Relaxed structures: I4/mmm In(101) on Fm-3m Li2S(111)

13 cells of In(101) on 9 of Li2S(111), with [35-3] along [10-1]; the film is strained by +0.7% and +0.1% in the plane and −0.5% along its normal. The learned potential PET-MAD placed the film on the substrate, for up to three pairs of terminations. DFT then relaxed up to 6 Å on each side of the interface, with the rest of the substrate held and the rest of the film rigid, and the same atoms of each slab alone.

The interface (In65Li108S54), relaxed in r2SCAN+rVV10:
227
Lattice="12.0062 0 0 -6.0031 10.3977 0 0 0 44.8" pbc="T T F"
Li 0.004 0.002 6.924
Li 4.006 0.002 6.924
Li 8.008 0.002 6.924
Li -1.997 3.468 6.924
Li 2.005 3.468 6.924
Li 6.007 3.468 6.924
Li -3.998 6.934 6.924
Li 0.004 6.934 6.924
Li 4.006 6.934 6.924
S 2.005 1.157 7.584
S 6.007 1.157 7.584
S 10.009 1.157 7.584
S 0.004 4.623 7.584
S 4.006 4.623 7.584
S 8.008 4.623 7.584
S -1.998 8.089 7.584
S 2.005 8.089 7.584
S 6.007 8.089 7.584
Li 0.004 2.313 8.429
Li 4.006 2.313 8.429
Li 8.008 2.313 8.429
Li -1.997 5.779 8.429
Li 2.005 5.779 8.429
Li 6.007 5.779 8.429
Li -3.998 9.245 8.429
Li 0.004 9.245 8.429
Li 4.006 9.245 8.429
Li 2.002 1.155 10.041
Li 6.004 1.155 10.041
Li 10.006 1.155 10.041
Li 0.001 4.621 10.041
Li 4.003 4.621 10.041
Li 8.005 4.621 10.041
Li -2 8.086 10.041
Li 2.002 8.086 10.041
Li 6.004 8.086 10.041
S 0.001 2.311 10.868
S 4.003 2.311 10.868
S 8.005 2.311 10.868
S -2 5.777 10.868
S 2.002 5.777 10.868
S 6.004 5.777 10.868
S -4.001 9.242 10.868
S 0.001 9.242 10.868
S 4.003 9.242 10.868
Li 0 0 11.668
Li 4.002 0 11.668
Li 8.004 0 11.668
Li -2.001 3.466 11.668
Li 2.001 3.466 11.668
Li 6.003 3.466 11.668
Li -4.002 6.932 11.668
Li 0 6.932 11.668
Li 4.002 6.932 11.668
Li 0 2.311 13.302
Li 4.002 2.311 13.302
Li 8.004 2.311 13.302
Li -2.001 5.777 13.302
Li 2.001 5.777 13.302
Li 6.003 5.777 13.302
Li -4.002 9.242 13.302
Li 0 9.242 13.302
Li 4.002 9.242 13.302
S 0 0 14.119
S 4.002 0 14.119
S 8.004 0 14.119
S -2.001 3.466 14.119
S 2.001 3.466 14.119
S 6.003 3.466 14.119
S -4.002 6.932 14.119
S 0 6.932 14.119
S 4.002 6.932 14.119
Li 2.001 1.155 14.936
Li 6.003 1.155 14.936
Li 10.005 1.155 14.936
Li 0 4.621 14.936
Li 4.002 4.621 14.936
Li 8.004 4.621 14.936
Li -2.001 8.087 14.936
Li 2.001 8.087 14.936
Li 6.003 8.087 14.936
Li 0 0 16.57
Li 4.002 0 16.57
Li 8.004 0 16.57
Li -2.001 3.466 16.57
Li 2.001 3.466 16.57
Li 6.003 3.466 16.57
Li -4.002 6.932 16.57
Li 0 6.932 16.57
Li 4.002 6.932 16.57
S 2.001 1.155 17.387
S 6.003 1.155 17.387
S 10.005 1.155 17.387
S 0 4.621 17.387
S 4.002 4.621 17.387
S 8.004 4.621 17.387
S -2.001 8.087 17.387
S 2.001 8.087 17.387
S 6.003 8.087 17.387
Li 0 2.311 18.204
Li 4.002 2.311 18.204
Li 8.004 2.311 18.204
Li -2.001 5.777 18.204
Li 2.001 5.777 18.204
Li 6.003 5.777 18.204
Li -4.002 9.242 18.204
Li 0 9.242 18.204
Li 4.002 9.242 18.204
Li 2.001 1.155 19.838
Li 6.003 1.155 19.838
Li 10.005 1.155 19.838
Li 0 4.621 19.838
Li 4.002 4.621 19.838
Li 8.004 4.621 19.838
Li -2.001 8.087 19.838
Li 2.001 8.087 19.838
Li 6.003 8.087 19.838
S -0.001 2.307 20.645
S -2.005 5.779 20.646
S 2.006 5.779 20.645
S 4.006 2.309 20.654
S 7.999 2.309 20.658
S 6.003 5.778 20.662
S -4.003 9.242 20.659
S 0.001 9.247 20.656
S 4.002 9.242 20.662
Li 0 0 21.464
Li 4.005 0.001 21.475
Li 8.003 0.002 21.478
Li 2.003 3.463 21.459
Li 6.001 3.465 21.476
Li 10.001 3.466 21.462
Li -4.003 6.933 21.464
Li 0 6.936 21.46
Li 4.002 6.933 21.464
Li -0.002 2.329 23.084
Li 3.992 2.314 23.104
Li 8.011 2.318 23.11
Li -1.985 5.772 23.085
Li 1.985 5.766 23.083
Li 6.001 5.753 23.108
Li -0.002 9.234 23.107
Li -3.976 9.258 23.105
Li 3.979 9.26 23.109
S -0.002 0.006 23.944
S -1.998 3.475 23.904
S 1.991 3.466 23.898
S -3.999 6.937 23.946
S 0.002 6.925 23.9
S 4.002 6.933 23.95
S 6 3.481 23.958
S -2.008 10.394 23.951
S 2.011 10.395 23.966
Li 6.006 8.095 24.586
Li 1.989 1.194 24.719
Li 6 1.157 24.705
Li 10.021 1.21 24.727
Li 0.002 4.622 24.71
Li 3.945 4.605 24.722
Li 8.044 4.623 24.717
Li -1.962 8.057 24.732
Li 1.971 8.053 24.72
In 7.638 7.058 27.085
In 4.294 7.192 27.079
In 6.06 10.029 27.101
In 5.83 4.33 27.152
In -2.68 9.826 27.174
In 2.793 10.09 27.152
In 8.646 2.91 27.327
In 3.112 2.585 27.37
In -0.189 2.739 27.391
In 1.743 5.423 27.388
In -1.547 5.701 27.373
In 0.184 8.353 27.357
In 5.971 1.161 27.702
In 3.72 5.62 29.948
In 2.188 0.047 30.009
In 11.03 0.759 29.975
In 1.375 3.23 30.05
In -1.863 3.981 30.033
In 6.953 4.782 30.008
In 0.378 6.433 30.032
In -2.879 7.223 29.977
In 5.958 7.995 29.956
In 2.704 8.762 30.023
In 7.873 1.538 30.109
In 4.563 2.475 30.139
In -0.655 9.593 30.113
In 3.967 0.63 32.633
In 0.735 1.43 32.633
In 9.509 2.23 32.633
In 6.276 3.03 32.633
In 3.044 3.829 32.633
In -0.189 4.629 32.633
In 8.585 5.429 32.633
In 5.353 6.229 32.633
In 2.12 7.029 32.633
In -1.112 7.829 32.633
In -4.345 8.628 32.633
In 4.429 9.428 32.633
In 1.197 10.228 32.633
In 9.064 0.342 35.246
In 5.832 1.142 35.246
In 2.599 1.942 35.246
In -0.633 2.742 35.246
In 8.141 3.541 35.246
In 4.908 4.341 35.246
In 1.676 5.141 35.246
In -1.557 5.941 35.246
In 7.217 6.741 35.246
In 3.985 7.54 35.246
In 0.752 8.34 35.246
In -2.48 9.14 35.246
In -5.713 9.94 35.246
In 2.151 0.07 37.943
In 10.925 0.87 37.943
In 7.692 1.67 37.943
In 4.46 2.469 37.943
In 1.227 3.269 37.943
In -2.005 4.069 37.943
In 6.769 4.869 37.943
In 3.536 5.669 37.943
In 0.304 6.468 37.943
In -2.929 7.268 37.943
In 5.845 8.068 37.943
In 2.613 8.868 37.943
In -0.62 9.668 37.943

The strained slab of I4/mmm In(101) alone (In65), relaxed in r2SCAN+rVV10:
65
Lattice="12.0062 0 0 -6.0031 10.3977 0 0 0 24" pbc="T T F"
In 9.197 0.307 6.716
In 5.955 1.11 6.705
In 2.724 1.91 6.705
In -0.51 2.709 6.706
In 8.265 3.509 6.704
In 5.029 4.305 6.707
In 1.8 5.107 6.708
In -1.433 5.907 6.703
In 7.336 6.707 6.707
In 4.107 7.506 6.707
In 0.878 8.308 6.709
In -2.352 9.102 6.708
In -5.583 9.909 6.705
In 2.255 0.031 9.391
In 11.024 0.829 9.392
In 7.789 1.63 9.384
In 4.558 2.429 9.391
In 1.328 3.228 9.389
In -1.905 4.024 9.389
In 6.867 4.829 9.389
In 3.638 5.63 9.39
In 0.402 6.426 9.388
In -2.828 7.223 9.389
In 5.945 8.033 9.389
In 2.706 8.829 9.393
In -0.526 9.628 9.392
In 4.09 0.581 11.987
In 0.858 1.381 11.987
In 9.632 2.181 11.987
In 6.399 2.981 11.987
In 3.167 3.78 11.987
In -0.066 4.58 11.987
In 8.708 5.38 11.987
In 5.476 6.18 11.987
In 2.243 6.98 11.987
In -0.989 7.78 11.987
In -4.222 8.579 11.987
In 4.552 9.379 11.987
In 1.32 10.179 11.987
In 9.187 0.293 14.599
In 5.955 1.093 14.599
In 2.722 1.893 14.599
In -0.51 2.693 14.599
In 8.263 3.492 14.599
In 5.031 4.292 14.599
In 1.798 5.092 14.599
In -1.434 5.892 14.599
In 7.34 6.692 14.599
In 4.107 7.492 14.599
In 0.875 8.291 14.599
In -2.358 9.091 14.599
In -5.59 9.891 14.599
In 2.274 0.021 17.297
In 11.048 0.821 17.297
In 7.815 1.621 17.297
In 4.583 2.421 17.297
In 1.35 3.22 17.297
In -1.882 4.02 17.297
In 6.891 4.82 17.297
In 3.659 5.62 17.297
In 0.427 6.42 17.297
In -2.806 7.22 17.297
In 5.968 8.019 17.297
In 2.735 8.819 17.297
In -0.497 9.619 17.297
